Relaxed surfaces of Ga2SnBi2 (I4/mmm)

Miller indices refer to the conventional cell with roughly a = 3.9 Å, c = 17.5 Å. A slab's termination, or an adsorbate's site, needn't be the most stable one. Unless it was free, the lattice is the bulk crystal's, which may come from another functional.

A (116) slab with H added as an adsorbate (Bi8Ga8HSn4), relaxed in RPBE with the first 11 atoms held:
21
Lattice="5.6451 0 0 0 12.2026 0 0 0 22.1029" pbc="T T F"
Bi 0 7.937 6.571
Ga 1.436 10.716 6.669
Ga 4.209 10.716 6.669
Sn 0 4.552 6.901
Bi 0 1.14 7.706
Bi 2.823 5.216 8.15
Sn 2.823 2.168 8.806
Ga 1.434 8.491 8.944
Ga 4.211 8.491 8.944
Bi 2.823 10.99 9.503
Bi 0 4.073 10.1
Ga 1.361 6.568 10.629
Ga 4.227 6.562 10.699
Sn 5.613 0.594 10.805
Bi 5.639 9.724 11.539
Bi 2.756 1.788 11.918
Sn 2.808 10.702 12.651
Ga 4.462 4.331 12.844
Bi 2.7 6.823 13.099
Ga 1.497 4.143 13.437
H 1.758 3.634 14.944

A (116) slab with H added as an adsorbate (Bi8Ga8HSn4), relaxed in RPBE with the first 11 atoms held:
21
Lattice="5.6451 0 0 0 12.2026 0 0 0 22.1029" pbc="T T F"
Bi 0 7.937 6.571
Ga 1.436 10.716 6.669
Ga 4.209 10.716 6.669
Sn 0 4.552 6.901
Bi 0 1.14 7.706
Bi 2.823 5.216 8.15
Sn 2.823 2.168 8.806
Ga 1.434 8.491 8.944
Ga 4.211 8.491 8.944
Bi 2.823 10.99 9.503
Bi 0 4.073 10.1
Ga 1.37 6.612 10.698
Ga 4.275 6.612 10.698
Sn 0 0.658 10.827
Bi 0 9.949 11.787
Bi 2.823 1.738 11.945
Ga 1.393 4.413 12.916
Ga 4.252 4.413 12.916
Sn 2.823 10.669 13.039
Bi 2.823 7.146 13.077
H 2.823 10.693 14.832
